Relaxed structures: amorphous Si57Ta23Al20 oxide

A learned potential made each cell by melting and quenching, and set its density. DFT then relaxed only the atoms.

A cell of the glass (Al6O54Si15Ta6), relaxed in r2SCAN:
81
Lattice="10.7693 0 0 0 10.7693 0 0 0 10.7693" pbc="T T T"
O 0.503 7.209 0.031
O 3.737 0.231 0.472
O 5.839 6.05 0.71
O 10.255 5.192 0.95
Ta 6.857 7.644 0.901
O 5.811 9.44 0.98
O 8.688 7.327 1.147
Si 10.263 6.911 1.282
O 2.67 5.99 1.402
Si 9.671 3.707 1.523
Si 2.909 0.026 1.882
O 2.117 9.405 1.88
O 2.212 1.427 2.167
O 8.276 4.11 2.205
O 10.576 2.757 2.357
O 0.051 7.485 2.618
O 6.371 7.915 2.792
O 4.178 10.566 2.958
Al 1.405 2.647 3.093
Si 2.703 5.641 3.064
O 1.773 4.346 3.214
Al 1.422 8.459 3.23
Ta 5.699 9.586 3.327
O 7.123 0.048 3.458
O 4.18 5.08 3.509
O 2.425 7.068 3.728
Si 8.013 4.28 3.828
O 6.674 5.144 4.027
O 7.893 2.777 4.382
O 9.223 5.176 4.441
O 1.085 9.695 4.37
O 1.542 1.924 4.726
Si 5.224 5.147 4.733
Ta 7.932 0.911 4.97
O 9.772 1.016 5.019
O 5.239 9.033 5.042
Al 0.543 0.2 5.319
O 9.531 7.709 5.473
O 4.868 6.465 5.588
O 5.232 3.874 5.758
Si 9.448 6.096 5.776
O 8.102 9.965 5.904
O 6.435 1.422 6.077
O 3.817 1.778 6.229
Si 2.239 2.126 6.19
Si 4.997 7.929 6.245
Si 5.262 2.448 6.507
O 10.762 5.596 6.543
Si 9.235 8.956 6.487
O 8.134 5.91 6.732
O 1.432 0.864 6.846
O 10.54 9.887 6.792
O 1.923 3.48 6.964
O 3.664 8.37 7.074
O 6.258 7.92 7.219
Al 0.641 4.414 7.573
O 8.853 8.296 7.923
O 5.495 2.601 8.131
Al 0.679 10.658 8.116
Ta 7.565 6.935 8.26
O 10.037 3.512 8.359
O 5.961 5.624 8.648
Si 3.257 8.807 8.581
O 1.924 9.654 8.723
O 8 1.924 8.903
O 10.488 0.952 9.141
Si 9.544 2.218 9.235
Si 6.444 2.047 9.333
O 0.875 5.113 9.26
O 4.544 9.458 9.3
O 3.029 7.408 9.444
O 8.617 5.812 9.452
Al 9.938 4.813 9.811
O 6.941 7.997 9.874
O 6.04 0.653 9.986
O 3.486 4.755 9.977
Ta 5.326 4.842 10.124
Ta 2.098 6.172 10.414
O 6.246 3.223 10.453
Si 5.017 10.319 10.571
O 9.528 3.146 10.688

A cell of the glass (Al5O55Si15Ta7), relaxed in r2SCAN:
82
Lattice="10.8361 0 0 0 10.8361 0 0 0 10.8361" pbc="T T T"
Ta 9.545 4.321 0.065
O 6.703 9.843 0.325
O 6.484 7.165 0.445
Si 3.558 4.68 0.527
O 10.777 8.508 0.517
O 8.053 3.293 0.606
O 2.478 9.089 0.926
Ta 9.593 9.938 1.151
O 3.8 3.306 1.394
O 0.223 0.167 1.493
O 10.549 4.014 1.643
O 3.235 5.859 1.62
O 8.291 0.391 1.796
O 8.254 5.42 1.789
Al 7.434 6.983 1.903
Ta 6.471 10.654 2.029
Si 7.665 3.917 2.094
O 8.494 8.365 2.066
O 4.709 9.903 2.109
O 5.708 1.554 2.176
Si 3.248 9.31 2.311
Si 4.915 2.914 2.492
O 6.118 4.045 2.473
O 8.595 3.119 3.143
Si 10.214 3.347 3.133
Si 2.924 6.433 3.092
O 3.477 7.941 3.152
O 2.359 10.36 3.212
O 0.329 2.071 3.253
O 10.008 9.781 3.38
Ta 0.639 0.222 3.454
O 1.361 6.523 3.536
O 6.99 6.981 3.698
O 7.022 9.816 3.677
O 4.255 2.893 3.968
O 3.683 5.455 4.144
Ta 8.491 8.637 4.154
O 9.777 7.171 4.305
O 10.462 4.191 4.471
Si 0.476 7.015 4.826
Si 3.604 4.033 4.921
O 0.551 0.308 5.325
O 2.072 3.662 5.254
Si 6.793 6.528 5.275
O 0.881 8.405 5.508
O 7.334 5.003 5.58
Si 0.659 4.28 5.717
O 9.049 9.624 5.74
O 7.681 7.734 5.922
O 0.7 5.873 6
O 5.333 6.668 6.012
Al 10.807 9.737 6.126
O 4.412 4.164 6.312
O 0.204 3.467 7.044
Si 7.757 4.385 7.053
O 8.474 2.911 7.223
Al 8.391 8.856 7.322
O 8.98 5.363 7.497
Ta 4.794 5.623 7.498
O 10.227 9.557 7.791
Si 9.954 2.661 7.922
O 6.438 4.553 8.01
O 3.059 5.833 8.076
O 10.453 1.161 8.178
O 7.015 9.535 8.153
O 8.799 7.698 8.612
Si 9.222 6.22 8.835
O 5.773 6.888 8.801
Si 10.528 10.59 9.015
Al 1.766 5.948 9.362
O 9.921 3.21 9.484
O 4.49 9.371 9.476
O 10.62 5.748 9.589
Ta 6.099 8.798 9.627
O 1.808 7.601 9.709
O 1.115 10.175 9.666
O 8.178 5.516 9.961
Al 6.331 5.841 10.129
O 9.382 10.522 10.154
O 2.261 4.659 10.413
O 4.93 4.904 10.512
Si 1.371 8.832 10.61

A cell of the glass (Al6O54Si15Ta6), relaxed in r2SCAN:
81
Lattice="10.7693 0 0 0 10.7693 0 0 0 10.7693" pbc="T T T"
O 5.055 1.333 0.138
O 7.886 5.957 0.137
O 2.069 9.917 0.054
O 1.204 2.647 0.258
O 10.116 4.709 0.857
O 2.839 4.747 1.245
Si 8.721 5.456 1.395
Ta 3.021 6.66 1.432
O 8.863 1.922 1.493
Ta 1.031 4.122 1.461
O 0.392 8.589 1.682
O 4.795 6.791 1.852
O 5.496 9.736 1.896
O 3.036 0.693 1.97
Ta 4.928 0.716 1.971
Ta 1.618 10.129 1.966
O 0.195 0.512 2.163
O 7.852 4.469 2.282
O 1.152 6.169 2.293
O 9.31 6.708 2.258
O 3 8.434 2.33
O 6.173 1.998 2.581
Al 7.686 2.808 2.634
Si 10.753 7.332 2.585
Al 4.787 8.36 2.741
Al 10.136 1.861 2.817
O 0.614 3.136 2.929
O 8.879 2.434 3.943
O 1.604 9.958 3.923
O 4.518 0.438 3.987
O 0.061 7.791 4.138
O 5.137 8.124 4.377
Si 0.52 9.214 4.81
O 10.021 10.038 5.328
Ta 3.975 0.968 5.617
Al 9.048 3.165 5.636
Si 6.168 8.026 5.599
O 7.184 9.289 5.572
O 6.997 6.665 5.663
O 9.233 4.856 5.824
O 2.13 1.257 5.863
O 4.965 2.482 5.983
O 10.502 2.359 6.183
O 1.353 8.703 6.178
Al 8.705 9.449 6.314
O 7.559 2.698 6.447
Al 8.342 6.097 6.558
O 9.453 7.718 6.716
Si 1.183 2.231 6.769
O 2.078 3.617 6.818
O 4.445 10.537 6.903
O 5.307 8.108 7.024
Si 6.133 2.913 7.077
O 1.256 6.041 7.329
Ta 0.439 7.671 7.373
O 5.759 4.433 7.529
Si 4.879 9.346 7.94
O 8.578 10.013 7.939
Si 1.987 4.73 7.973
O 1.174 1.718 8.346
O 8.181 6.054 8.295
O 5.827 1.972 8.383
O 3.416 5.233 8.518
O 3.52 9.022 8.754
Si 5.007 5.011 8.85
O 6.039 9.932 8.887
O 0.907 8.464 8.979
O 0.913 4.187 9.081
Si 7.638 9.774 9.212
O 5.773 6.34 9.375
Si 0.551 2.631 9.535
Si 7.398 6.66 9.543
O 9.784 2.175 9.746
O 7.722 8.246 9.76
Si 2.325 8.753 9.783
Si 5.764 2.416 9.947
O 5.031 3.86 10.004
O 8.105 0.116 10.343
O 7.299 2.636 10.428
O 2.66 7.311 10.498
Si 8.553 1.647 10.656

A cell of the glass (Al4O53Si16Ta6), relaxed in r2SCAN:
79
Lattice="10.7308 0 0 0 10.7308 0 0 0 10.7308" pbc="T T T"
O 0.791 10.531 0.064
O 0.716 3.783 0.278
O 2.861 7.356 0.324
Si 0.16 9.064 0.317
O 9.258 9.138 0.29
Si 5.337 0.027 0.385
O 6.9 10.282 0.459
O 4.433 9.61 1
O 5.04 1.389 1.174
Al 4.738 3.064 1.188
Si 8.059 9.615 1.307
O 3.149 3.731 1.426
Al 3.791 8.144 1.522
Si 1.573 3.685 1.643
O 0.582 8.448 1.71
O 5.164 7.144 2.109
O 7.561 8.313 2.145
O 1.175 2.236 2.334
O 8.57 10.696 2.395
O 1.048 4.849 2.666
O 5.47 3.797 2.775
Al 5.129 5.553 3.032
O 2.843 8.369 3.028
Si 6.41 7.74 3.101
Si 1.271 8.88 3.094
O 0.985 10.428 3.381
O 6.749 6.167 3.56
O 6.972 1.718 3.667
Si 8.167 0.61 3.825
Ta 0.635 1.505 3.962
O 3.75 5.936 3.972
Si 6.066 2.964 4.11
O 9.618 5.395 4.132
Si 0.424 4.819 4.176
O 0.818 7.873 4.245
O 9.533 1.344 4.285
O 5.912 8.613 4.332
O 0.458 3.292 4.668
Ta 2.504 7.072 4.83
O 4.723 2.501 4.922
O 7.82 10.248 4.926
O 6.862 4.04 4.991
O 1.33 5.632 5.231
Ta 8.058 5.58 5.159
O 1.973 1.249 5.334
O 7.692 7.285 5.677
O 3.006 8.68 5.82
Ta 3.315 2.234 6.147
Ta 6.825 9.137 6.154
O 3.432 6.488 6.663
O 8.726 4.981 6.794
O 2.678 3.759 6.872
O 0.129 7.923 6.9
O 6.248 0.092 7.02
Si 3.74 8.059 7.13
O 5.314 8.348 7.097
O 3.987 1.217 7.502
O 8.172 8.964 7.453
Al 3.236 5.142 7.825
Si 5.494 0.942 8.163
Ta 9.822 8.371 8.192
O 4.817 4.676 8.3
Si 8.805 5.122 8.425
O 6.145 2.392 8.461
O 3.026 8.309 8.56
O 10.312 10.277 8.567
O 9.146 6.648 8.821
O 9.978 4.107 8.895
O 1.001 1.94 9.016
O 7.386 4.661 9.004
O 2.142 5.86 8.977
Si 5.956 3.901 9.121
O 5.124 0.167 9.511
Si 0.088 0.669 9.584
Si 2.211 7.327 9.606
Si 10.711 3.019 9.798
O 0.648 8.045 9.817
O 9.742 1.748 10.253
O 5.587 3.851 10.675

A cell of the glass (Al6O54Si15Ta6), relaxed in r2SCAN:
81
Lattice="10.7693 0 0 0 10.7693 0 0 0 10.7693" pbc="T T T"
O 5.741 0.34 0.162
Ta 0.605 4.857 0.227
Si 4.403 1.306 0.347
O 2.322 4.225 0.437
Ta 1.633 10.172 0.379
Ta 7.469 0.028 0.628
O 3.971 7.577 0.889
O 10.516 5.542 1.759
O 4.185 1.7 1.877
O 1.11 10.474 2.092
O 7.397 0.161 2.491
Si 4.047 7.392 2.502
O 6.242 3.125 2.864
O 3.747 5.879 2.973
O 5.494 7.947 2.973
Si 4.853 2.389 3.19
O 3.019 8.421 3.231
O 9.016 3.927 3.301
Si 10.245 4.949 3.271
O 10.203 8.662 3.326
O 7.92 7.596 3.442
O 0.978 4.326 3.565
Al 0.482 9.963 3.657
O 3.746 3.322 3.885
Si 6.774 0.424 4.015
Al 7.49 3.5 4.012
O 5.295 1.052 4.068
Si 6.568 8.106 4.148
O 10.322 0.611 4.186
Si 9.349 7.654 4.196
Ta 2.633 4.875 4.278
O 9.969 6.17 4.297
O 6.727 9.688 4.628
O 7.766 1.632 4.656
O 2.023 6.646 4.792
Si 2.518 8.222 4.798
O 1.431 9.391 4.987
O 6.81 4.526 5.248
O 6.361 7.19 5.45
Ta 9.568 1.273 5.674
O 9.038 8.17 5.74
O 9.894 3.148 5.8
O 2.27 4.184 5.995
O 3.616 8.296 5.976
Si 6.087 5.695 6.069
O 4.463 5.671 6.197
O 8.513 10.67 6.512
O 0.352 0.73 6.767
Si 8.573 9.112 6.946
Al 3.634 6.963 7.074
Si 9.892 3.708 7.339
Si 2.01 4.668 7.503
O 9.035 5.055 7.521
O 1.988 6.336 7.51
O 6.555 5.738 7.642
O 0.59 4.015 7.898
O 7.331 8.721 7.906
O 9.819 9.081 8.04
O 9.246 2.435 8.123
O 1.789 8.977 8.083
Ta 0.486 10.222 8.1
O 3.104 4.214 8.535
Si 7.827 5.374 8.575
O 3.678 7.315 8.964
Al 1.832 7.424 9.078
O 8.229 6.739 9.402
Si 7.407 8.119 9.43
O 7.655 4.149 9.583
Al 8.798 2.867 9.782
O 0.733 6.222 9.783
O 0.464 0.186 9.854
O 5.943 7.89 10.015
Al 3.761 4.105 10.115
O 4.511 2.55 10.179
Si 4.635 6.989 10.289
O 4.843 5.429 10.416
O 10.262 3.484 10.509
O 8.04 9.254 10.463
O 1.631 8.449 10.627
O 3.234 0.237 10.721
O 8.347 1.44 10.711

A cell of the glass (Al6O54Si15Ta6), relaxed in r2SCAN:
81
Lattice="10.7693 0 0 0 10.7693 0 0 0 10.7693" pbc="T T T"
Al 2.598 1.34 0.124
Al 2.977 9.192 0.056
O 1.122 2.346 0.298
O 6.721 3.936 0.362
O 0.544 6.706 0.548
O 8.907 7.877 0.653
Si 10.373 2.071 0.821
O 1.775 10.344 0.795
O 2.556 5.202 0.968
O 10.222 0.514 1.25
O 2.753 7.959 1.312
Si 1.881 6.634 1.475
O 3.35 1.571 1.692
O 5.372 10.578 1.768
Si 0.533 10.297 1.889
Si 6.507 4.286 1.955
O 10.041 2.954 2.078
O 5.911 5.74 2.222
Si 8.935 8.435 2.175
O 10.51 8.96 2.337
O 7.933 9.733 2.258
O 5.561 3.004 2.497
Ta 4.778 1.36 2.761
O 7.803 4.168 2.848
Si 6.409 9.78 2.79
O 1.442 6.294 2.987
O 8.401 7.305 3.161
O 1.155 0.145 3.301
O 5.87 8.378 3.262
Al 8.946 3.049 3.417
Al 6.711 6.83 3.357
O 6.241 0.225 3.936
O 8.408 1.579 4.156
O 3.709 1.126 4.376
Si 1.76 6.339 4.545
O 9.695 3.809 4.823
O 3.369 6.585 4.774
Ta 1.999 0.629 4.87
O 6.294 6.191 4.985
Si 7.237 1.002 5.08
O 0.949 7.605 5.147
O 1.444 4.947 5.305
O 1.226 2.115 5.578
O 6.263 2.118 5.696
Ta 4.724 5.869 5.838
O 2.026 9.879 5.961
Ta 0.143 3.776 6.102
O 4.349 4.089 6.052
O 7.664 10.664 6.147
Si 1.246 8.499 6.452
Al 5.143 2.727 6.861
O 10.318 5.203 7.213
O 10.677 8.999 7.153
O 2.136 7.596 7.422
O 4.591 6.751 7.5
O 10.306 2.606 7.574
O 4.251 1.489 7.719
Al 7.379 10.507 7.846
O 5.949 3.644 8.172
O 8.009 1.444 8.412
Si 3.279 7.061 8.437
O 5.777 10.243 8.43
O 8.506 9.428 8.574
Si 10.08 9.548 8.556
O 10.514 0.342 8.738
Si 9.621 1.689 8.701
Si 9.824 5.048 8.75
O 8.479 4.192 8.893
Si 4.831 0.64 8.98
O 2.802 5.586 8.993
O 9.563 6.512 9.341
Ta 7.018 3.033 9.495
O 3.486 8.16 9.547
O 0.325 4.393 9.557
O 0.044 8.751 9.778
O 5.8 1.597 9.921
O 3.596 0.073 10.003
O 3.188 2.818 9.951
Ta 2.109 4.278 10.174
O 9.415 2.226 10.261
Si 10.142 7.451 10.497
